Relaxed structures from a DFT study of N on O's site in amorphous InGaZnO4

They can include metastable forms and reference structures, such as a clean host or a free molecule. Learned potentials proposed many of the starting structures, and made any amorphous part.

A periodic cell (Ga24In24NO95Zn24, charge +1), relaxed in r2SCAN:
168
Lattice="12.747 0 0 0 12.747 0 0 0 12.747" pbc="T T T"
O 2.61 4.347 0.026
O 6.851 2.928 0.134
In 7.021 10.17 0.104
In 8.736 1.776 0.198
O 9.904 3.482 0.219
O 3.803 6.998 0.227
O 6.798 5.748 0.293
O 8.246 12.341 0.334
Zn 5.112 2.062 0.422
O 10.402 7.02 0.381
O 5.966 8.371 0.515
Ga 10.002 11.536 0.53
O 11.278 0.156 0.631
In 3.311 11.618 0.612
O 9.003 9.657 0.655
In 0.258 3.239 0.77
O 0.987 6.707 1.117
O 1.476 12.591 1.117
Zn 3.871 8.715 1.278
O 3.887 0.865 1.365
O 12.506 10.262 1.42
Zn 6.973 7.179 1.632
Zn 3.404 4.048 1.771
Zn 6.704 4.325 1.774
Zn 10.187 4.113 1.979
Zn 12.417 12.198 2.105
O 1.812 2.969 2.218
O 5.107 3.242 2.184
Ga 10.296 7.067 2.198
Ga 2.145 1.131 2.323
O 11.648 2.84 2.335
O 6.933 10.385 2.268
O 8.367 1.662 2.388
O 3.82 10.469 2.379
O 9.767 11.465 2.455
In 7.777 12.431 2.496
O 11.263 5.614 2.664
O 8.367 4.565 2.815
O 8.486 7.402 2.753
In 8.868 9.534 2.842
Zn 4.988 1.48 3.027
O 3.398 7.829 2.989
O 6.153 6.126 3.137
In 1.485 6.859 3.111
O 10.797 8.594 3.103
Ga 12.34 9.575 3.105
Ga 5.418 10.718 3.274
O 0.544 0.859 3.409
O 3.029 5.199 3.4
O 5.805 12.561 3.49
Ga 4.445 6.47 3.68
O 3.22 1.47 3.94
Ga 11.979 2.228 4.029
O 1.054 8.823 3.959
O 12.037 11.173 3.974
In 8.388 2.877 4.124
Ga 7.933 6.009 4.146
Zn 2.948 9.634 4.121
In 2.367 3.436 4.526
In 10.21 11.998 4.541
N 8.124 11.761 4.606
In 11.401 5.308 4.719
O 5.064 9.589 4.674
O 10.291 3.443 4.812
O 8.34 10.255 4.794
O 0.509 6.306 4.883
Zn 0.527 12.366 4.879
O 0.33 3.451 4.999
O 9.637 6.429 4.985
O 2.385 11.489 4.991
O 11.209 0.96 5.141
O 6.887 1.823 5.16
Ga 3.29 0.311 5.387
O 7.47 4.565 5.377
O 4.508 6.921 5.448
Ga 6.7 12.72 5.485
O 4.039 3.539 5.784
O 7.346 7.261 5.802
Ga 5.744 8.298 5.816
Zn 5.936 3.346 5.951
In 0.519 7.949 6.141
O 11.435 8.943 6.087
O 4.894 12.536 6.051
In 9.468 8.081 6.237
Zn 3.859 5.482 6.529
O 2.277 1.298 6.576
O 2.224 9.064 6.635
Zn 9.776 3.793 6.728
O 10.181 11.688 6.687
Zn 1.859 10.9 6.82
O 0.184 12.048 6.781
O 11.492 4.934 6.883
Ga 0.266 3.835 6.966
O 2.001 4.511 6.98
Ga 7.295 5.656 7.02
Zn 11.721 10.526 7.11
In 10.94 0.833 7.338
O 7.136 12.192 7.301
O 5.65 4.861 7.376
O 5.559 8.921 7.527
O 9.367 2.103 7.609
O 12.596 2.14 7.584
O 8.516 9.42 7.748
Ga 8.661 11.282 7.67
In 3.202 2.84 7.799
Ga 1.093 0.612 7.96
O 8.653 4.776 7.974
O 10.207 7.204 8.052
In 5.184 12.328 8.098
O 3.514 6.78 8.164
In 3.615 8.883 8.234
O 4.81 1.657 8.335
O 0.353 7.176 8.258
O 2.231 11.907 8.438
Ga 11.64 5.947 8.549
O 7.03 6.787 8.721
O 0.206 4.489 8.969
In 1.879 5.732 9.017
Zn 10.034 8.978 8.986
O 11.711 9.947 9.016
O 12.007 0.308 9.232
In 5.142 5.858 9.184
O 4.569 10.68 9.239
O 1.843 1.823 9.289
In 6.837 8.869 9.29
O 9.448 11.678 9.296
O 3.471 4.318 9.354
In 8.763 2.812 9.48
In 8.916 6.276 9.57
Zn 0.288 8.534 9.744
O 2.149 9.335 9.742
In 12.627 2.518 9.877
Ga 5.562 1.912 9.998
O 6.729 3.273 9.966
O 6.086 0.14 10.105
Ga 2.058 11.176 10.121
Ga 11.305 11.511 10.054
O 10.729 3.128 10.175
O 10.909 5.976 10.29
O 8.836 8.278 10.397
O 5.083 7.86 10.49
Zn 8.083 12.272 10.565
O 6.95 10.464 10.712
Ga 5.161 11.433 10.848
O 8.648 1.307 10.934
O 8.64 4.73 10.945
O 1.983 6.717 10.899
Zn 2.548 1.311 11.051
O 0.46 11.332 11.093
Zn 3.685 4.04 11.229
O 5.321 5.207 11.156
Zn 3.176 8.355 11.203
O 3.212 12.19 11.183
O 4.301 2.181 11.371
Ga 10.559 4.438 11.478
Ga 6.972 4.319 11.627
O 12.325 8.381 11.558
O 10.529 10.83 11.611
O 0.752 1.925 11.835
In 10.209 8.728 11.945
Ga 5.464 6.877 12.142
Zn 0.132 0.105 12.298
O 12.299 4.688 12.254
Zn 12.231 6.616 12.504
Ga 2.213 6.135 12.63
O 2.63 9.626 12.642
Zn 0.63 9.756 12.556
O 5.271 11.298 12.655

A periodic cell (Ga24In24NO95Zn24, charge +1), relaxed in HSE06:
168
Lattice="12.747 0 0 0 12.747 0 0 0 12.747" pbc="T T T"
O 2.672 4.368 0.015
O 6.846 2.934 0.122
In 7.005 10.166 0.103
In 8.711 1.787 0.199
O 9.894 3.474 0.22
O 3.793 7.036 0.166
O 6.777 5.744 0.289
Zn 5.095 2.07 0.415
O 10.401 7.06 0.409
O 8.246 12.368 0.355
O 5.973 8.366 0.512
Ga 9.991 11.559 0.524
O 11.294 0.143 0.635
O 8.985 9.678 0.645
In 3.317 11.614 0.607
In 0.219 3.208 0.764
O 1.007 6.687 1.133
O 1.49 12.587 1.11
Zn 3.869 8.716 1.271
O 3.889 0.85 1.371
O 12.534 10.247 1.446
Zn 6.968 7.164 1.634
Zn 3.379 4.037 1.787
Zn 6.695 4.316 1.766
Zn 10.176 4.118 1.977
Zn 12.43 12.174 2.096
O 1.786 2.952 2.171
O 5.095 3.23 2.166
Ga 10.274 7.083 2.222
Ga 2.141 1.132 2.313
O 11.637 2.842 2.342
O 6.933 10.406 2.259
O 8.349 1.678 2.39
O 3.839 10.468 2.376
O 9.772 11.47 2.449
In 7.787 12.444 2.502
O 11.229 5.624 2.679
O 8.349 4.573 2.82
O 8.471 7.426 2.764
In 8.863 9.557 2.833
Zn 4.968 1.468 3.021
O 3.394 7.803 2.972
O 6.141 6.131 3.147
In 1.484 6.856 3.121
O 10.78 8.612 3.111
Ga 12.335 9.569 3.124
Ga 5.431 10.721 3.281
O 0.545 0.846 3.4
O 3.019 5.183 3.427
O 5.811 12.563 3.496
Ga 4.437 6.462 3.692
O 3.203 1.488 3.944
Ga 12.004 2.218 4.018
O 1.059 8.817 3.959
O 12.029 11.166 3.987
In 8.391 2.891 4.119
Zn 2.949 9.643 4.088
Ga 7.918 6.017 4.151
In 10.216 12.016 4.529
In 2.38 3.44 4.573
N 8.141 11.787 4.591
In 11.382 5.308 4.722
O 5.07 9.581 4.669
O 10.274 3.459 4.823
O 8.32 10.31 4.76
O 0.48 6.321 4.874
Zn 0.541 12.348 4.866
O 0.345 3.435 4.994
O 9.629 6.438 4.983
O 2.404 11.499 4.996
O 11.195 0.977 5.127
O 6.916 1.839 5.172
Ga 3.301 0.324 5.39
O 7.466 4.578 5.381
O 4.498 6.922 5.452
Ga 6.716 12.74 5.47
O 4.052 3.531 5.811
O 7.341 7.264 5.81
Ga 5.736 8.294 5.823
Zn 5.951 3.356 5.96
O 4.91 12.567 6.049
O 11.443 8.925 6.108
In 0.518 7.936 6.156
In 9.488 8.053 6.258
O 2.291 1.295 6.588
Zn 3.867 5.483 6.55
Zn 9.771 3.795 6.74
O 2.192 9.062 6.676
O 10.182 11.702 6.675
Zn 1.862 10.908 6.816
O 0.182 12.051 6.766
O 11.502 4.929 6.88
Ga 0.267 3.828 6.963
O 2.003 4.487 6.964
Ga 7.3 5.668 7.024
Zn 11.712 10.532 7.108
In 10.947 0.837 7.32
O 7.148 12.183 7.28
O 5.657 4.888 7.391
O 5.548 8.897 7.541
O 9.394 2.107 7.639
O 12.597 2.133 7.577
Ga 8.668 11.271 7.649
O 8.528 9.411 7.725
In 3.203 2.833 7.813
Ga 1.089 0.607 7.952
O 8.655 4.794 7.97
O 10.217 7.195 8.062
In 5.215 12.34 8.084
O 3.5 6.785 8.179
In 3.608 8.885 8.241
O 0.356 7.159 8.265
O 4.803 1.648 8.353
O 2.192 11.897 8.447
Ga 11.648 5.933 8.55
O 7.048 6.796 8.735
O 0.216 4.474 8.96
In 1.877 5.724 9.027
Zn 10.033 8.976 8.986
O 11.712 9.945 9.013
O 11.989 0.301 9.217
In 5.145 5.896 9.175
O 4.56 10.71 9.206
O 1.833 1.821 9.282
O 3.471 4.327 9.339
In 6.847 8.857 9.287
O 9.44 11.644 9.285
In 8.786 2.788 9.504
In 8.928 6.27 9.573
Zn 0.292 8.528 9.753
O 2.162 9.333 9.755
In 12.626 2.503 9.861
Ga 5.576 1.9 10.002
O 6.761 3.24 9.974
Ga 11.301 11.503 10.046
O 6.097 0.129 10.098
Ga 2.052 11.172 10.127
O 10.743 3.11 10.195
O 10.91 5.945 10.279
O 8.859 8.269 10.402
O 5.096 7.862 10.478
Zn 8.088 12.264 10.548
O 6.938 10.44 10.705
Ga 5.159 11.423 10.825
O 8.663 1.291 10.947
O 8.647 4.729 10.944
O 1.956 6.703 10.9
Zn 2.551 1.31 11.039
O 5.354 5.22 11.121
O 0.454 11.331 11.088
Zn 3.724 4.05 11.211
Zn 3.166 8.343 11.216
O 3.207 12.187 11.179
O 4.307 2.181 11.36
Ga 10.565 4.427 11.482
Ga 6.981 4.319 11.615
O 12.31 8.384 11.566
O 10.521 10.84 11.611
O 0.738 1.928 11.823
In 10.203 8.744 11.957
Ga 5.472 6.885 12.127
Zn 0.139 0.102 12.296
O 12.28 4.691 12.294
Zn 12.221 6.625 12.549
Ga 2.216 6.128 12.626
O 2.627 9.64 12.649
Zn 0.625 9.758 12.56
O 5.262 11.282 12.629

A periodic cell (Ga24In24NO95Zn24, net moment 1 μB), relaxed in r2SCAN:
168
Lattice="12.747 0 0 0 12.747 0 0 0 12.747" pbc="T T T"
O 2.594 4.34 0.01
In 8.694 1.818 0.113
O 6.807 2.939 0.08
In 7.055 10.132 0.132
O 9.918 3.482 0.235
O 8.26 12.265 0.228
O 6.781 5.733 0.308
O 10.418 6.923 0.286
O 3.807 6.992 0.257
Zn 5.094 2.046 0.488
Ga 10.017 11.494 0.54
O 5.986 8.354 0.574
O 11.285 0.106 0.67
O 9.058 9.615 0.667
In 3.364 11.624 0.659
In 0.2 3.206 0.792
O 0.983 6.705 1.119
O 1.539 12.623 1.106
Zn 3.902 8.717 1.301
O 12.573 10.308 1.421
O 3.994 0.813 1.516
Zn 3.387 4.058 1.748
Zn 6.985 7.121 1.674
Zn 6.736 4.257 1.775
O 5.081 3.281 2.142
Zn 10.136 3.981 2.057
Ga 10.359 6.945 2.105
O 8.165 1.688 2.18
O 1.803 2.962 2.213
Zn 12.447 12.221 2.152
O 11.616 2.715 2.346
O 7.031 10.35 2.346
Ga 2.2 1.127 2.358
O 3.893 10.465 2.426
In 7.782 12.441 2.395
O 9.653 11.466 2.493
O 11.279 5.485 2.634
O 8.564 7.271 2.706
In 8.971 9.408 2.847
O 8.341 4.404 2.897
O 10.937 8.475 2.936
O 3.442 7.825 2.997
In 1.514 6.875 3.102
Ga 12.394 9.56 3.081
Zn 5.091 1.605 3.239
O 6.189 6.09 3.205
Ga 5.492 10.652 3.335
O 0.594 0.836 3.423
O 3.022 5.207 3.374
O 5.98 12.454 3.599
Ga 4.462 6.446 3.688
O 11.986 11.134 3.944
O 3.232 1.512 3.978
O 1.108 8.828 3.952
Ga 11.933 2.166 4.075
In 8.377 2.601 4.15
Ga 8.004 5.894 4.171
Zn 2.973 9.652 4.152
In 2.306 3.455 4.483
In 10.08 11.759 4.624
N 8.43 0.433 4.705
In 11.424 5.26 4.701
O 5.109 9.546 4.727
O 6.321 2.075 4.806
O 10.302 3.35 4.777
O 0.529 6.295 4.863
O 8.984 9.849 4.862
Zn 0.405 12.358 4.918
O 0.29 3.441 5.013
O 9.672 6.381 4.987
O 2.355 11.5 5.003
O 11.311 0.793 5.157
Ga 3.216 0.338 5.41
Ga 6.635 0.256 5.434
O 7.585 4.519 5.494
O 4.46 6.906 5.455
Zn 5.82 3.616 5.834
O 3.902 3.651 5.811
O 7.348 7.217 5.834
Ga 5.745 8.221 5.853
O 4.853 12.626 6.047
In 0.569 7.924 6.146
In 9.485 8.186 6.078
O 11.538 8.935 6.118
O 2.217 1.318 6.61
Zn 9.659 3.84 6.642
Zn 3.721 5.547 6.572
O 2.254 9.071 6.635
Zn 1.855 10.904 6.832
O 10.134 11.691 6.768
O 0.185 12.005 6.839
O 11.445 4.928 6.872
Ga 0.211 3.833 7.004
O 1.915 4.558 7.07
Ga 7.31 5.692 7.077
Zn 11.705 10.516 7.138
O 7.112 12.243 7.172
In 10.894 0.866 7.293
O 5.617 4.948 7.356
O 9.306 2.127 7.554
O 12.552 2.139 7.61
O 5.532 8.852 7.554
Ga 8.593 11.327 7.73
In 3.159 2.853 7.81
O 8.409 9.482 7.82
Ga 1.05 0.603 7.997
O 8.65 4.774 8.045
O 10.138 7.231 7.987
In 5.177 12.343 8.077
O 3.447 6.792 8.211
O 0.328 7.179 8.273
In 3.602 8.894 8.257
O 4.744 1.648 8.387
Ga 11.58 5.979 8.506
O 2.245 11.92 8.456
O 7.008 6.785 8.78
Zn 9.977 8.975 8.93
O 0.126 4.491 8.998
O 11.657 9.947 9.044
In 1.816 5.712 9.068
O 11.969 0.309 9.237
In 5.101 5.878 9.191
O 4.602 10.683 9.229
O 1.798 1.827 9.318
In 6.825 8.882 9.298
O 9.392 11.725 9.348
In 8.731 2.869 9.433
O 3.447 4.319 9.37
In 8.905 6.305 9.595
Zn 0.266 8.562 9.73
O 2.143 9.347 9.762
In 12.579 2.52 9.909
O 6.682 3.298 9.942
Ga 5.548 1.904 10.027
Ga 11.248 11.525 10.047
O 6.09 0.131 10.096
Ga 2.073 11.189 10.139
O 10.68 3.132 10.2
O 10.898 6.003 10.273
O 8.838 8.29 10.415
O 5.065 7.876 10.53
Zn 8.067 12.268 10.667
O 6.934 10.44 10.752
O 8.59 1.35 10.882
O 1.968 6.724 10.929
Ga 5.175 11.426 10.864
O 8.619 4.749 10.967
Zn 2.528 1.303 11.063
O 0.482 11.333 11.104
Zn 3.69 4.017 11.237
O 5.292 5.227 11.161
Zn 3.169 8.36 11.225
O 3.245 12.184 11.204
O 4.287 2.156 11.415
Ga 10.536 4.463 11.493
Ga 6.936 4.336 11.607
O 12.358 8.385 11.564
O 10.553 10.807 11.618
O 0.718 1.905 11.855
In 10.242 8.696 11.927
O 12.308 4.656 12.226
Ga 5.462 6.88 12.167
Zn 0.142 0.073 12.333
Zn 12.277 6.59 12.432
Ga 2.224 6.129 12.649
Zn 0.659 9.772 12.552
O 2.667 9.633 12.676
O 5.311 11.294 12.683

A periodic cell (Ga24In24NO95Zn24, net moment 1 μB), relaxed in HSE06:
168
Lattice="12.747 0 0 0 12.747 0 0 0 12.747" pbc="T T T"
O 2.636 4.353 0.005
In 8.677 1.836 0.114
O 6.803 2.944 0.072
In 7.045 10.121 0.121
O 9.898 3.487 0.236
O 3.8 7.014 0.21
O 8.255 12.27 0.221
O 6.764 5.729 0.302
O 10.418 6.956 0.306
Zn 5.082 2.047 0.481
Ga 10.005 11.505 0.531
O 5.992 8.348 0.565
O 11.294 0.083 0.679
O 9.049 9.632 0.658
In 3.375 11.622 0.656
In 0.197 3.189 0.786
O 1.002 6.683 1.137
O 1.561 12.628 1.098
Zn 3.902 8.716 1.293
O 12.616 10.301 1.446
O 4.006 0.802 1.53
Zn 6.978 7.107 1.674
Zn 3.374 4.061 1.763
Zn 6.73 4.251 1.761
O 5.074 3.275 2.129
Zn 10.142 3.991 2.052
Ga 10.343 6.963 2.121
Zn 12.465 12.206 2.15
O 8.162 1.672 2.175
O 1.798 2.952 2.193
O 11.626 2.725 2.344
O 7.028 10.348 2.333
Ga 2.207 1.128 2.355
O 3.911 10.467 2.426
In 7.771 12.434 2.367
O 9.631 11.474 2.496
O 11.251 5.501 2.652
O 8.554 7.29 2.708
In 8.966 9.421 2.841
O 8.328 4.399 2.901
O 10.926 8.496 2.93
O 3.441 7.806 2.982
In 1.518 6.878 3.114
Ga 12.391 9.561 3.096
Zn 5.088 1.609 3.242
O 6.183 6.096 3.216
Ga 5.505 10.643 3.342
O 0.6 0.832 3.415
O 3.016 5.201 3.399
O 6.008 12.44 3.607
Ga 4.458 6.447 3.701
O 1.114 8.826 3.949
O 3.226 1.523 3.985
O 11.973 11.133 3.95
Ga 11.948 2.168 4.065
In 8.382 2.598 4.13
Zn 2.963 9.677 4.115
Ga 7.995 5.89 4.174
In 2.316 3.453 4.504
In 10.075 11.766 4.62
N 8.444 0.452 4.719
In 11.407 5.266 4.707
O 5.119 9.538 4.726
O 6.334 2.08 4.797
O 10.294 3.358 4.771
O 0.501 6.317 4.857
O 9.001 9.848 4.854
Zn 0.396 12.361 4.914
O 0.306 3.435 5.009
O 9.661 6.39 4.981
O 2.363 11.51 5.009
O 11.313 0.805 5.146
Ga 3.22 0.347 5.417
Ga 6.639 0.264 5.426
O 7.581 4.528 5.5
O 4.456 6.906 5.461
O 3.906 3.644 5.831
Zn 5.826 3.618 5.84
O 7.344 7.223 5.847
Ga 5.74 8.219 5.864
O 4.859 12.647 6.049
In 9.49 8.187 6.067
O 11.539 8.927 6.134
In 0.56 7.918 6.164
O 2.226 1.313 6.626
Zn 9.652 3.838 6.645
Zn 3.729 5.544 6.59
O 2.218 9.069 6.679
Zn 1.853 10.912 6.828
O 10.129 11.706 6.762
O 0.179 12.008 6.83
O 11.45 4.921 6.865
Ga 0.213 3.828 7.002
O 1.916 4.545 7.071
Ga 7.314 5.698 7.082
Zn 11.693 10.524 7.139
O 7.116 12.245 7.161
In 10.904 0.87 7.274
O 5.622 4.966 7.368
O 9.332 2.13 7.576
O 12.554 2.134 7.607
O 5.519 8.836 7.569
Ga 8.595 11.33 7.726
In 3.155 2.847 7.823
O 8.408 9.489 7.819
Ga 1.043 0.595 7.999
O 8.647 4.777 8.047
O 10.135 7.22 7.975
In 5.197 12.355 8.069
O 3.437 6.794 8.226
O 0.323 7.166 8.279
In 3.594 8.893 8.263
O 4.737 1.642 8.399
Ga 11.58 5.969 8.502
O 2.209 11.911 8.468
O 7.02 6.789 8.79
Zn 9.977 8.958 8.919
O 0.13 4.481 8.991
O 11.649 9.945 9.042
In 1.812 5.704 9.071
O 11.959 0.303 9.225
In 5.102 5.907 9.184
O 4.587 10.713 9.204
O 1.787 1.826 9.317
In 6.837 8.872 9.289
O 9.379 11.723 9.347
In 8.75 2.861 9.445
O 3.444 4.325 9.36
In 8.913 6.298 9.592
Zn 0.268 8.559 9.74
O 2.155 9.342 9.775
In 12.578 2.511 9.896
O 6.707 3.27 9.946
Ga 5.556 1.896 10.027
Ga 11.232 11.521 10.035
O 6.098 0.124 10.095
Ga 2.073 11.184 10.146
O 10.692 3.118 10.216
O 10.893 5.979 10.259
O 8.861 8.277 10.415
O 5.072 7.872 10.519
O 6.918 10.414 10.743
Zn 8.066 12.277 10.669
Ga 5.174 11.418 10.846
O 8.602 1.356 10.896
O 1.946 6.708 10.929
O 8.623 4.751 10.962
Zn 2.53 1.299 11.054
O 5.318 5.233 11.131
O 0.486 11.331 11.108
Zn 3.718 4.026 11.224
Zn 3.163 8.344 11.234
O 3.246 12.18 11.203
O 4.291 2.157 11.405
Ga 10.542 4.454 11.494
Ga 6.944 4.333 11.593
O 12.348 8.388 11.573
O 10.551 10.813 11.615
O 0.707 1.908 11.849
In 10.24 8.707 11.931
Ga 5.467 6.881 12.153
Zn 0.146 0.071 12.334
O 12.294 4.658 12.262
Zn 12.271 6.598 12.474
Ga 2.225 6.123 12.645
Zn 0.66 9.78 12.554
O 2.674 9.643 12.681
O 5.311 11.285 12.664

A periodic cell (Ga24In24NO95Zn24, charge -1), relaxed in r2SCAN:
168
Lattice="12.747 0 0 0 12.747 0 0 0 12.747" pbc="T T T"
O 2.631 4.346 0.009
In 8.694 1.824 0.079
O 6.787 2.955 0.054
O 9.949 3.484 0.226
O 3.797 7.02 0.229
In 7.051 10.176 0.172
O 8.252 12.236 0.198
O 6.775 5.741 0.315
O 10.425 6.904 0.287
Zn 5.092 2.043 0.487
Ga 10.005 11.507 0.542
O 5.982 8.367 0.591
O 11.279 0.128 0.651
O 9.023 9.559 0.667
In 3.337 11.631 0.652
In 0.153 3.19 0.794
O 0.992 6.694 1.122
O 1.507 12.62 1.101
Zn 3.9 8.726 1.295
O 12.589 10.309 1.448
O 3.936 0.835 1.468
Zn 6.985 7.125 1.685
Zn 3.379 4.037 1.757
Zn 6.755 4.218 1.775
O 8.163 1.729 2.079
O 5.081 3.269 2.148
Zn 10.105 3.96 2.066
Ga 10.357 6.933 2.108
O 1.772 2.971 2.201
Zn 12.41 12.219 2.156
Ga 2.18 1.136 2.342
O 11.59 2.696 2.357
O 3.865 10.45 2.406
O 7.037 10.384 2.376
O 9.711 11.424 2.448
In 7.829 12.484 2.525
O 11.269 5.463 2.632
O 8.568 7.257 2.715
In 8.981 9.414 2.843
O 8.334 4.369 2.928
O 10.949 8.456 2.938
O 3.445 7.807 2.985
In 1.518 6.873 3.104
Ga 12.384 9.566 3.107
Zn 5.094 1.602 3.245
O 6.194 6.082 3.213
Ga 5.464 10.684 3.314
O 0.586 0.83 3.415
O 3.025 5.196 3.384
O 5.839 12.485 3.557
Ga 4.467 6.437 3.689
O 3.22 1.526 3.969
O 1.113 8.826 3.961
O 11.969 11.131 3.98
Ga 11.939 2.161 4.084
In 8.424 2.46 4.109
Zn 2.977 9.652 4.147
Ga 8.014 5.866 4.174
In 2.315 3.454 4.506
N 8.393 0.32 4.566
In 11.425 5.246 4.699
O 5.094 9.554 4.706
In 10.051 11.781 4.661
O 6.355 2.078 4.815
O 10.298 3.333 4.77
O 0.529 6.292 4.861
O 9.001 9.829 4.864
Zn 0.405 12.36 4.921
O 0.293 3.444 5.013
O 9.678 6.368 4.993
O 2.371 11.507 4.998
O 11.352 0.798 5.183
Ga 6.686 0.23 5.397
Ga 3.251 0.339 5.396
O 7.603 4.548 5.539
O 4.461 6.915 5.452
Zn 5.858 3.609 5.842
O 3.93 3.652 5.817
O 7.349 7.242 5.841
Ga 5.744 8.241 5.839
O 4.883 12.639 6.05
In 0.58 7.923 6.144
In 9.49 8.181 6.076
O 11.551 8.927 6.13
O 2.241 1.318 6.601
Zn 9.594 3.855 6.601
Zn 3.742 5.546 6.573
O 2.261 9.073 6.637
Zn 1.877 10.91 6.825
O 10.165 11.681 6.816
O 0.208 11.998 6.846
O 11.439 4.921 6.867
Ga 0.207 3.831 7.008
O 1.92 4.546 7.058
Ga 7.306 5.721 7.087
Zn 11.726 10.511 7.147
O 7.129 12.242 7.189
In 10.887 0.879 7.292
O 5.617 4.963 7.367
O 5.531 8.857 7.547
O 9.311 2.15 7.557
O 12.564 2.131 7.61
In 3.176 2.853 7.809
O 8.411 9.489 7.829
Ga 8.607 11.336 7.753
Ga 1.067 0.604 7.983
O 10.14 7.236 7.985
O 8.649 4.792 8.059
In 5.205 12.352 8.075
O 3.439 6.799 8.207
O 0.329 7.174 8.272
In 3.607 8.902 8.261
O 4.76 1.654 8.395
Ga 11.576 5.976 8.495
O 2.256 11.922 8.458
O 7.008 6.803 8.788
Zn 9.98 8.985 8.932
O 0.127 4.485 8.989
In 1.814 5.709 9.063
O 11.667 9.942 9.057
O 11.955 0.313 9.247
In 5.098 5.901 9.192
O 4.608 10.689 9.223
O 1.804 1.827 9.312
In 6.826 8.901 9.297
In 8.734 2.895 9.426
O 3.448 4.326 9.367
O 9.388 11.694 9.393
In 8.908 6.316 9.599
Zn 0.265 8.553 9.739
O 2.14 9.347 9.76
In 12.576 2.506 9.902
O 6.682 3.315 9.935
Ga 5.566 1.906 10.034
O 6.094 0.131 10.113
Ga 2.066 11.191 10.137
Ga 11.25 11.519 10.064
O 10.685 3.143 10.2
O 10.905 6.008 10.267
O 8.845 8.293 10.414
O 5.057 7.887 10.523
Zn 8.071 12.258 10.713
O 6.918 10.431 10.769
O 8.585 1.361 10.855
O 1.953 6.719 10.925
Ga 5.173 11.421 10.865
O 8.623 4.764 10.975
Zn 2.532 1.309 11.062
O 0.475 11.335 11.1
Zn 3.71 4.02 11.23
O 5.295 5.251 11.156
Zn 3.158 8.36 11.229
O 3.234 12.187 11.197
O 4.29 2.159 11.405
Ga 10.55 4.477 11.491
Ga 6.933 4.357 11.601
O 12.355 8.383 11.574
O 10.578 10.789 11.648
O 0.716 1.911 11.848
In 10.232 8.686 11.941
O 12.33 4.66 12.218
Ga 5.468 6.902 12.171
Zn 0.138 0.077 12.329
Zn 12.288 6.592 12.441
Ga 2.228 6.122 12.644
Zn 0.641 9.78 12.561
O 2.646 9.639 12.665
O 5.282 11.29 12.684
